Relaxed structures from a DFT study of the Frank–Shockley partial in InN (P63mc)

They can include metastable forms and reference structures, such as a clean host or a free molecule. Learned potentials proposed many of the starting structures, and made any amorphous part.

A clean dipole's atoms and cell (180 In and 180 N atoms, net moment 1 μB), relaxed in r2SCAN:
360
Lattice="19.6363 -21.5584 -0.0001 17.1137 21.5584 0.0044 0 0 7.0954" pbc="T T T"
In 20.874 -19.743 0
N 20.979 -17.546 0.001
In 16.82 -16.89 0
In 23.049 -16.785 0.001
N 16.906 -14.7 0.001
N 23.108 -14.568 0.001
In 14.898 -13.905 0
In 21.038 -13.945 0.001
N 14.908 -11.73 0.001
N 21.09 -11.748 0.001
N 27.195 -11.219 0.002
In 16.983 -11.106 0.001
In 23.107 -10.906 0.002
In 10.861 -10.625 0
N 16.975 -8.94 0.001
N 23.145 -8.703 0.002
N 10.807 -8.48 0.001
In 14.957 -8.162 0.001
In 21.044 -8.182 0.002
N 29.268 -8.034 0.003
In 8.782 -7.65 0
In 27.182 -7.527 0.002
N 14.892 -6.023 0.001
N 20.996 -6.015 0.002
N 8.732 -5.499 0
In 16.927 -5.369 0.001
N 27.235 -5.297 0.003
In 10.853 -5.182 0.001
In 23.001 -5.229 0.002
In 29.256 -4.344 0.003
In 4.883 -4.066 0
N 16.798 -3.225 0.002
N 10.794 -3.084 0.002
N 22.834 -3.084 0.002
In 14.776 -2.479 0.002
In 20.733 -2.502 0.002
N 29.276 -2.085 0.004
In 8.862 -2.042 0.001
N 5.065 -1.832 0
In 27.132 -1.823 0.003
In 3.04 -1.064 0
In 33.488 -1.147 0.004
N 14.429 -0.358 0.001
N 20.352 -0.378 0.002
In 10.32 0.145 0.001
N 26.612 0.322 0.003
In 16.424 0.378 0.002
In 22.339 0.371 0.002
N 3.325 1.145 0
N 33.721 1.057 0.004
N 27.467 1.579 0.003
In 31.681 1.77 0.004
In 7.594 2.109 0.001
N 9.802 2.206 0.001
N 16.016 2.502 0.002
N 21.948 2.477 0.003
In 25.848 3.084 0.003
In 13.948 3.181 0.002
In 19.926 3.217 0.002
N 31.841 3.982 0.004
N 7.546 4.38 0.001
N 25.856 5.179 0.003
N 13.747 5.312 0.002
In 27.99 5.326 0.004
In 9.52 5.44 0.002
N 19.773 5.355 0.002
In 21.802 6.012 0.003
In 15.758 6.071 0.002
N 27.956 7.476 0.004
N 9.575 7.65 0.002
In 7.484 8.128 0.001
N 21.767 8.142 0.003
N 15.704 8.224 0.002
In 25.947 8.391 0.004
In 13.618 8.795 0.002
In 19.745 8.916 0.003
N 25.874 10.541 0.004
N 13.644 10.973 0.002
N 19.726 11.065 0.003
In 9.544 11.312 0.002
In 21.803 11.619 0.004
In 15.664 11.78 0.003
N 21.8 13.77 0.004
N 15.725 13.963 0.003
In 13.66 14.587 0.003
In 19.833 14.673 0.004
N 13.736 16.794 0.003
N 19.909 16.859 0.004
In 15.805 17.557 0.004
N 15.925 19.755 0.004
In 11.809 -2.468 1.749
N 19.773 -20.454 1.774
N 17.846 -17.594 1.774
In 19.927 -16.872 1.774
N 20.006 -14.676 1.775
N 13.832 -14.562 1.774
In 17.954 -14.003 1.775
In 24.095 -13.755 1.775
N 17.994 -11.82 1.775
N 24.161 -11.542 1.775
N 11.846 -11.381 1.774
In 20.041 -11.092 1.775
In 13.95 -10.932 1.775
In 26.151 -10.592 1.775
N 20.047 -8.913 1.776
N 13.916 -8.786 1.775
N 26.232 -8.378 1.776
In 17.988 -8.248 1.775
N 7.704 -8.134 1.777
In 11.901 -7.984 1.776
In 24.132 -7.916 1.776
In 30.23 -7.202 1.776
N 17.924 -6.09 1.776
N 11.851 -5.856 1.775
N 24.142 -5.718 1.776
In 19.942 -5.366 1.776
In 13.912 -5.302 1.774
N 5.702 -5.012 1.773
N 30.299 -4.981 1.777
In 26.125 -4.763 1.777
In 7.811 -4.699 1.768
In 32.328 -4.088 1.777
N 13.829 -3.171 1.772
N 19.784 -3.218 1.776
N 7.801 -2.528 1.785
In 17.735 -2.508 1.777
N 26.025 -2.525 1.777
In 23.807 -2.394 1.776
N 32.39 -1.871 1.778
N 1.961 -1.774 1.773
In 30.307 -1.22 1.777
In 6.141 -1.116 1.775
N 11.487 -0.35 1.754
N 17.379 -0.377 1.775
N 23.358 -0.298 1.776
In 13.468 0.368 1.772
In 19.376 0.359 1.776
In 25.332 0.439 1.777
N 30.572 1.034 1.778
N 6.549 1.181 1.777
In 34.816 1.771 1.778
In 4.431 1.877 1.775
In 28.676 2.055 1.777
N 12.975 2.466 1.778
N 18.998 2.485 1.776
N 24.881 2.517 1.777
In 10.83 2.879 1.777
In 16.966 3.237 1.775
In 22.866 3.183 1.776
N 4.473 4.097 1.776
N 28.771 4.276 1.778
In 30.895 4.806 1.778
In 6.485 5.025 1.775
N 10.668 5.016 1.781
N 22.785 5.31 1.777
N 16.773 5.376 1.776
In 24.853 5.82 1.777
In 12.662 5.877 1.777
In 18.791 6.089 1.776
N 6.543 7.252 1.776
N 24.84 7.945 1.777
N 12.637 8.041 1.776
In 29.023 8.03 1.778
N 18.74 8.233 1.777
In 10.528 8.484 1.774
In 22.814 8.726 1.777
In 16.696 8.946 1.776
N 10.591 10.689 1.775
N 22.774 10.864 1.778
N 16.698 11.11 1.777
In 24.876 11.269 1.78
In 12.59 11.6 1.776
In 18.745 11.813 1.777
N 12.67 13.8 1.777
N 18.793 13.985 1.778
In 22.838 14.371 1.778
In 16.751 14.685 1.777
N 16.839 16.874 1.778
In 18.915 17.586 1.778
In 17.014 20.464 1.777
In 20.872 -19.742 3.548
N 20.978 -17.545 3.549
In 16.82 -16.891 3.548
In 23.047 -16.784 3.549
N 16.906 -14.701 3.548
N 23.108 -14.568 3.549
In 14.898 -13.905 3.548
In 21.038 -13.945 3.549
N 14.908 -11.731 3.548
N 21.09 -11.748 3.549
N 27.193 -11.214 3.55
In 16.983 -11.106 3.549
In 23.108 -10.906 3.549
In 10.86 -10.626 3.548
N 16.974 -8.94 3.549
N 23.145 -8.703 3.55
N 10.806 -8.482 3.548
In 14.957 -8.161 3.549
In 21.044 -8.182 3.549
In 8.787 -7.635 3.548
In 27.182 -7.529 3.55
N 14.89 -6.021 3.549
N 20.997 -6.015 3.549
N 8.746 -5.477 3.548
In 16.925 -5.367 3.549
In 10.867 -5.172 3.548
In 23.001 -5.23 3.55
In 4.888 -4.063 3.548
N 16.79 -3.223 3.549
N 10.847 -3.053 3.549
N 22.835 -3.084 3.55
In 14.764 -2.476 3.549
In 20.735 -2.501 3.55
In 8.89 -2.17 3.548
N 5.059 -1.828 3.548
In 3.037 -1.062 3.548
N 14.427 -0.353 3.549
N 20.351 -0.378 3.55
In 10.477 0.128 3.549
In 16.422 0.377 3.549
In 22.339 0.371 3.55
N 3.322 1.147 3.548
In 7.582 2.118 3.548
N 9.793 2.132 3.549
N 16.02 2.502 3.55
In 13.954 3.182 3.549
In 19.925 3.217 3.55
N 7.554 4.379 3.549
N 13.75 5.313 3.549
In 9.517 5.462 3.549
In 15.76 6.071 3.55
N 9.572 7.663 3.549
In 7.48 8.134 3.549
In 13.618 8.796 3.55
In 9.545 11.31 3.55
N 29.268 -8.035 3.55
N 27.235 -5.298 3.55
In 29.256 -4.344 3.551
N 29.276 -2.085 3.551
In 27.132 -1.823 3.551
In 33.488 -1.147 3.551
N 26.612 0.322 3.551
N 33.721 1.057 3.552
N 27.467 1.579 3.551
In 31.681 1.77 3.552
N 21.948 2.477 3.55
In 25.848 3.084 3.551
N 31.841 3.983 3.552
N 25.856 5.18 3.551
In 27.99 5.326 3.552
N 19.772 5.355 3.55
In 21.802 6.012 3.551
N 27.957 7.476 3.552
N 21.767 8.142 3.551
N 15.704 8.224 3.55
In 25.947 8.388 3.551
In 19.745 8.916 3.55
N 25.874 10.537 3.552
N 13.643 10.974 3.55
N 19.726 11.065 3.551
In 21.803 11.619 3.551
In 15.664 11.78 3.551
N 21.8 13.771 3.552
N 15.725 13.963 3.551
In 13.66 14.587 3.55
In 19.833 14.674 3.551
N 13.736 16.794 3.551
N 19.912 16.86 3.552
In 15.805 17.557 3.551
N 15.926 19.755 3.552
N 19.773 -20.454 5.322
N 17.846 -17.594 5.322
In 19.927 -16.872 5.323
N 20.006 -14.676 5.323
N 13.832 -14.562 5.322
In 17.954 -14.003 5.322
In 24.095 -13.755 5.323
N 17.994 -11.82 5.322
N 24.161 -11.542 5.323
N 11.846 -11.381 5.322
In 20.041 -11.092 5.323
In 13.95 -10.932 5.322
In 26.151 -10.592 5.325
N 20.047 -8.913 5.323
N 13.916 -8.786 5.323
N 26.232 -8.378 5.324
In 17.988 -8.248 5.323
N 7.704 -8.134 5.318
In 11.901 -7.984 5.321
In 24.132 -7.916 5.324
In 30.23 -7.202 5.324
N 17.924 -6.09 5.322
N 11.851 -5.856 5.321
N 24.142 -5.718 5.324
In 19.942 -5.366 5.323
In 13.912 -5.302 5.324
N 5.702 -5.012 5.322
N 30.299 -4.981 5.324
In 26.125 -4.763 5.324
In 7.811 -4.699 5.328
In 32.328 -4.088 5.325
N 13.829 -3.171 5.326
N 19.784 -3.218 5.323
N 7.801 -2.528 5.312
In 11.809 -2.468 5.349
In 17.735 -2.508 5.322
N 26.025 -2.525 5.325
In 23.807 -2.394 5.324
N 32.39 -1.871 5.325
N 1.961 -1.774 5.322
In 30.307 -1.22 5.325
In 6.141 -1.116 5.321
N 11.487 -0.35 5.343
N 17.379 -0.377 5.323
N 23.357 -0.298 5.324
In 13.468 0.368 5.326
In 19.376 0.359 5.324
In 25.332 0.439 5.325
N 30.572 1.034 5.326
N 6.549 1.181 5.32
In 34.816 1.771 5.326
In 4.431 1.877 5.321
In 28.676 2.055 5.325
N 12.975 2.466 5.32
N 18.998 2.485 5.324
N 24.881 2.517 5.325
In 10.83 2.879 5.32
In 16.966 3.237 5.324
In 22.866 3.183 5.324
N 4.473 4.097 5.322
N 28.771 4.276 5.325
In 30.895 4.806 5.326
In 6.485 5.025 5.323
N 10.668 5.016 5.317
N 22.785 5.31 5.324
N 16.773 5.376 5.324
In 24.853 5.82 5.325
In 12.662 5.877 5.322
In 18.791 6.089 5.324
N 6.543 7.252 5.322
N 24.84 7.945 5.326
N 12.637 8.041 5.323
In 29.023 8.03 5.326
N 18.74 8.234 5.324
In 10.528 8.484 5.325
In 22.814 8.726 5.325
In 16.696 8.946 5.324
N 10.591 10.689 5.324
N 22.774 10.863 5.325
N 16.698 11.11 5.324
In 24.876 11.269 5.324
In 12.59 11.6 5.324
In 18.745 11.813 5.325
N 12.67 13.8 5.324
N 18.793 13.985 5.325
In 22.838 14.371 5.325
In 16.751 14.685 5.325
N 16.839 16.874 5.325
In 18.915 17.586 5.325
In 17.014 20.464 5.326

A clean dipole's atoms and cell (178 In and 178 N atoms, net moment 1 μB), relaxed in r2SCAN:
356
Lattice="19.8049 -21.328 0.0001 16.9282 21.328 0.0045 0 0 7.0954" pbc="T T T"
In 18.914 -19.552 0.009
N 19.016 -17.365 0.01
In 21.089 -16.635 0.01
N 14.921 -14.523 0.009
N 21.147 -14.441 0.01
In 19.079 -13.825 0.01
In 12.916 -13.709 0.009
In 25.213 -13.481 0.011
N 19.126 -11.641 0.01
N 12.906 -11.535 0.01
N 25.265 -11.268 0.011
In 14.998 -10.979 0.01
In 21.162 -10.863 0.011
In 27.24 -10.295 0.012
N 14.983 -8.823 0.011
N 21.182 -8.67 0.011
N 8.822 -8.174 0.006
In 19.085 -8.141 0.011
N 27.307 -8.082 0.012
In 12.969 -8.035 0.009
In 25.225 -7.555 0.012
In 6.849 -7.188 0.009
N 19.034 -5.983 0.01
N 12.914 -5.907 0.01
In 14.969 -5.323 0.012
N 25.254 -5.329 0.012
In 21.042 -5.228 0.011
N 6.799 -5.013 0.01
N 31.363 -4.786 0.012
In 8.906 -4.716 0.015
In 27.259 -4.37 0.012
In 33.424 -4.01 0.013
N 14.864 -3.192 0.015
N 20.866 -3.088 0.011
In 12.845 -2.475 0.036
In 18.776 -2.485 0.01
N 27.249 -2.116 0.013
In 25.114 -1.826 0.012
N 33.501 -1.818 0.013
N 3.059 -1.736 0.01
In 31.425 -1.176 0.013
In 0.999 -1.059 0.009
In 7.215 -1.091 0.009
N 12.471 -0.367 0.03
N 18.349 -0.371 0.012
N 24.563 0.314 0.013
In 14.446 0.362 0.015
In 20.33 0.388 0.012
N 31.606 1.026 0.013
N 1.189 1.135 0.01
N 7.564 1.203 0.008
N 25.392 1.588 0.013
In 29.57 1.74 0.013
In 5.45 1.909 0.009
N 13.916 2.45 0.009
N 19.887 2.484 0.013
In 11.78 2.889 0.009
In 23.764 3.092 0.013
In 17.859 3.218 0.013
N 29.696 3.952 0.013
N 5.457 4.126 0.01
In 31.785 4.62 0.014
N 11.604 5.021 0.006
In 7.454 5.062 0.011
N 23.739 5.184 0.013
N 17.689 5.349 0.013
In 25.87 5.342 0.013
In 13.592 5.873 0.011
In 19.714 6.034 0.013
N 7.491 7.286 0.01
N 25.814 7.489 0.014
N 13.564 8.029 0.012
N 19.684 8.163 0.013
In 11.458 8.492 0.013
In 23.82 8.45 0.013
In 17.644 8.875 0.013
N 23.731 10.597 0.013
N 11.504 10.687 0.012
N 17.646 11.027 0.013
In 25.824 11.004 0.012
In 13.513 11.553 0.012
In 19.71 11.668 0.013
N 13.576 13.739 0.012
N 19.744 13.833 0.013
In 11.506 14.337 0.012
In 17.703 14.539 0.013
N 17.776 16.717 0.013
In 19.851 17.399 0.013
N 22.148 -17.294 1.784
In 17.964 -16.708 1.783
N 18.033 -14.522 1.784
N 24.24 -14.307 1.785
In 15.98 -13.856 1.783
In 22.168 -13.697 1.784
N 16.012 -11.683 1.784
N 22.217 -11.496 1.785
In 18.073 -11.003 1.784
In 11.95 -10.723 1.783
In 24.225 -10.618 1.785
N 18.073 -8.836 1.785
N 11.89 -8.574 1.784
N 24.278 -8.406 1.785
In 16.017 -8.174 1.784
In 22.182 -7.915 1.785
N 30.333 -7.798 1.786
In 9.889 -7.68 1.783
In 28.258 -7.235 1.786
N 15.964 -6.029 1.785
N 22.177 -5.723 1.785
N 9.814 -5.533 1.784
In 17.989 -5.337 1.785
In 11.933 -5.202 1.784
N 28.3 -5.017 1.786
In 24.152 -4.777 1.786
In 30.316 -4.114 1.786
In 6 -4.041 1.783
N 17.841 -3.197 1.786
N 11.844 -3.108 1.786
In 15.803 -2.491 1.786
N 24.03 -2.545 1.786
In 21.821 -2.397 1.786
In 9.907 -2.067 1.784
N 30.34 -1.901 1.787
N 6.151 -1.808 1.784
In 28.261 -1.245 1.787
In 34.582 -1.114 1.787
In 4.126 -1.032 1.783
N 15.398 -0.378 1.786
N 21.327 -0.31 1.786
In 11.311 0.144 1.785
In 17.386 0.37 1.786
In 23.292 0.442 1.787
N 28.473 1.007 1.787
N 34.756 1.079 1.787
N 4.364 1.175 1.784
In 32.69 1.733 1.787
In 2.276 1.841 1.783
In 8.579 2.138 1.784
In 26.59 2.057 1.787
N 10.777 2.198 1.785
N 16.929 2.48 1.786
N 22.806 2.509 1.787
In 14.869 3.172 1.786
In 20.797 3.205 1.786
N 32.811 3.922 1.787
N 26.64 4.276 1.787
N 8.509 4.402 1.785
In 4.399 4.806 1.784
In 28.759 4.789 1.787
N 14.67 5.298 1.786
N 20.693 5.326 1.787
In 10.465 5.465 1.785
In 22.757 5.854 1.787
In 16.68 6.04 1.786
N 28.78 6.978 1.787
N 10.505 7.667 1.785
N 22.732 7.976 1.787
In 26.866 8.047 1.787
In 8.418 8.172 1.785
N 16.636 8.184 1.786
In 14.553 8.763 1.786
In 20.719 8.782 1.787
N 26.773 10.196 1.787
N 8.472 10.381 1.785
N 14.572 10.931 1.786
N 20.685 10.922 1.787
In 10.46 11.328 1.786
In 22.78 11.386 1.787
In 16.609 11.683 1.786
N 22.75 13.542 1.788
N 16.661 13.853 1.787
In 14.596 14.473 1.786
In 20.793 14.489 1.787
N 14.669 16.661 1.787
N 20.844 16.671 1.787
In 16.739 17.387 1.787
N 16.851 19.574 1.787
In 12.845 -2.475 3.535
N 12.471 -0.367 3.54
In 18.914 -19.552 3.557
N 19.016 -17.365 3.557
In 21.089 -16.635 3.557
N 14.921 -14.523 3.557
N 21.147 -14.441 3.558
In 19.079 -13.825 3.557
In 12.916 -13.709 3.557
In 25.213 -13.481 3.558
N 19.126 -11.641 3.558
N 12.906 -11.535 3.557
N 25.265 -11.268 3.559
In 14.998 -10.979 3.558
In 21.162 -10.863 3.559
In 27.24 -10.295 3.558
N 14.983 -8.823 3.558
N 21.182 -8.67 3.559
N 8.822 -8.174 3.56
In 19.085 -8.141 3.559
N 27.307 -8.082 3.559
In 12.969 -8.035 3.558
In 25.225 -7.555 3.559
In 6.849 -7.188 3.557
N 19.034 -5.983 3.56
N 12.914 -5.907 3.558
In 14.969 -5.323 3.557
N 25.254 -5.329 3.559
In 21.042 -5.228 3.56
N 6.799 -5.013 3.557
N 31.363 -4.786 3.56
In 8.906 -4.715 3.553
In 27.259 -4.37 3.56
In 33.424 -4.01 3.561
N 14.864 -3.192 3.556
N 20.866 -3.088 3.56
N 8.855 -2.545 3.572
In 18.776 -2.485 3.561
N 27.249 -2.116 3.56
In 25.114 -1.826 3.56
N 33.501 -1.818 3.561
N 3.059 -1.736 3.557
In 31.425 -1.176 3.561
In 0.999 -1.059 3.556
In 7.215 -1.091 3.559
N 18.349 -0.371 3.559
N 24.563 0.314 3.56
In 14.446 0.362 3.556
In 20.33 0.388 3.56
N 31.606 1.026 3.561
N 1.189 1.135 3.557
N 7.564 1.203 3.56
N 25.392 1.588 3.561
In 29.57 1.74 3.561
In 5.45 1.909 3.558
N 13.916 2.45 3.562
N 19.887 2.484 3.56
In 11.78 2.889 3.561
In 23.764 3.092 3.561
In 17.859 3.218 3.559
N 29.696 3.952 3.561
N 5.457 4.126 3.559
In 31.785 4.62 3.561
N 11.604 5.021 3.565
In 7.454 5.062 3.559
N 23.739 5.184 3.561
N 17.689 5.349 3.56
In 25.87 5.342 3.561
In 13.592 5.873 3.561
In 19.714 6.034 3.56
N 7.49 7.286 3.559
N 25.814 7.489 3.561
N 13.564 8.029 3.56
N 19.684 8.163 3.56
In 11.458 8.492 3.557
In 23.82 8.45 3.561
In 17.644 8.875 3.56
N 23.731 10.597 3.561
N 11.504 10.687 3.559
N 17.646 11.027 3.56
In 25.824 11.004 3.563
In 13.513 11.553 3.56
In 19.71 11.668 3.561
N 13.576 13.739 3.56
N 19.744 13.833 3.561
In 11.506 14.337 3.56
In 17.703 14.539 3.561
N 17.776 16.717 3.561
In 19.851 17.399 3.562
N 22.146 -17.293 5.332
In 17.964 -16.708 5.331
N 18.033 -14.522 5.331
N 24.24 -14.306 5.332
In 15.98 -13.857 5.331
In 22.167 -13.697 5.332
N 16.012 -11.683 5.331
N 22.217 -11.496 5.332
In 18.072 -11.003 5.332
In 11.95 -10.723 5.331
In 24.226 -10.618 5.333
N 18.072 -8.836 5.333
N 11.89 -8.576 5.332
N 24.279 -8.406 5.333
In 16.017 -8.173 5.332
In 22.183 -7.915 5.333
N 30.333 -7.799 5.334
In 9.894 -7.669 5.331
In 28.258 -7.237 5.333
N 15.962 -6.027 5.332
N 22.178 -5.723 5.333
N 9.828 -5.515 5.331
In 17.986 -5.335 5.333
In 11.946 -5.195 5.332
N 28.3 -5.018 5.334
In 24.152 -4.777 5.333
In 30.316 -4.114 5.334
In 6.005 -4.036 5.331
N 17.833 -3.195 5.333
N 11.898 -3.084 5.333
In 15.79 -2.488 5.333
N 24.031 -2.545 5.334
In 21.822 -2.397 5.333
In 9.943 -2.186 5.332
N 30.34 -1.901 5.334
N 6.145 -1.803 5.332
In 28.261 -1.245 5.334
In 34.582 -1.114 5.335
In 4.123 -1.03 5.331
N 15.397 -0.374 5.333
N 21.327 -0.31 5.334
In 11.467 0.133 5.333
In 17.385 0.369 5.333
In 23.291 0.442 5.334
N 28.473 1.007 5.335
N 34.756 1.079 5.335
N 4.361 1.177 5.331
In 32.69 1.734 5.335
In 2.274 1.843 5.331
In 8.569 2.146 5.332
N 10.768 2.129 5.333
In 26.59 2.057 5.334
N 16.933 2.48 5.334
N 22.805 2.509 5.335
In 14.876 3.173 5.333
In 20.796 3.205 5.334
N 32.811 3.922 5.335
N 26.639 4.276 5.335
N 8.516 4.401 5.333
In 4.398 4.807 5.332
In 28.759 4.789 5.335
N 14.673 5.299 5.333
N 20.692 5.325 5.334
In 10.462 5.485 5.333
In 22.756 5.854 5.335
In 16.682 6.041 5.334
N 28.78 6.978 5.335
N 10.502 7.68 5.333
N 22.732 7.975 5.335
In 26.866 8.045 5.335
In 8.414 8.178 5.332
N 16.636 8.184 5.334
In 14.553 8.763 5.333
In 20.719 8.782 5.334
N 26.774 10.193 5.335
N 8.47 10.385 5.333
N 14.572 10.931 5.334
N 20.686 10.922 5.335
In 10.46 11.326 5.333
In 22.78 11.387 5.335
In 16.609 11.683 5.334
N 22.749 13.542 5.335
N 16.661 13.853 5.334
In 14.596 14.473 5.334
In 20.794 14.491 5.335
N 14.669 16.661 5.334
N 20.848 16.673 5.335
In 16.739 17.387 5.335
N 16.851 19.574 5.335
N 8.855 -2.546 7.092
